Relaxed crystal structures

UNiB4 (I4/mmm), relaxed in r2SCAN:
{"group": "I4/mmm", "cell": {"a": 7.499, "c": 8.511}, "sites": [["U", "4d", 0, 0.5, 0.25], ["U", "4e", 0, 0, 0.3021], ["Ni", "8i", 0.2254, 0, 0], ["B", "16l", 0.2244, 0.3887, 0], ["B", "16m", 0.2307, 0.2307, 0.1539]]}

Gd6Ni12Si4H (Im-3m), relaxed in r2SCAN:
{"group": "Im-3m", "cell": {"a": 8.76}, "sites": [["Gd", "12e", 0.2879, 0, 0], ["Ni", "24h", 0, 0.3303, 0.3303], ["Si", "8c", 0.25, 0.25, 0.25], ["H", "2a", 0, 0, 0]]}

Gd6Ni12Ga4H (Im-3m), relaxed in r2SCAN:
{"group": "Im-3m", "cell": {"a": 8.859}, "sites": [["Gd", "12e", 0.2889, 0, 0], ["Ni", "24h", 0, 0.3376, 0.3376], ["Ga", "8c", 0.25, 0.25, 0.25], ["H", "2a", 0, 0, 0]]}

Gd11Ni4In9 (Cmmm), relaxed in r2SCAN:
{"group": "Cmmm", "cell": {"a": 14.54, "b": 21.809, "c": 3.657}, "sites": [["Gd", "2a", 0, 0, 0], ["Gd", "4g", 0.3142, 0, 0], ["Gd", "4i", 0, 0.158, 0], ["Gd", "4i", 0, 0.3753, 0], ["Gd", "8p", 0.246, 0.1695, 0], ["Ni", "8q", 0.1529, 0.3981, 0.5], ["In", "2c", 0.5, 0, 0.5], ["In", "8q", 0.103, 0.2648, 0.5], ["In", "8q", 0.1512, 0.0698, 0.5]]}
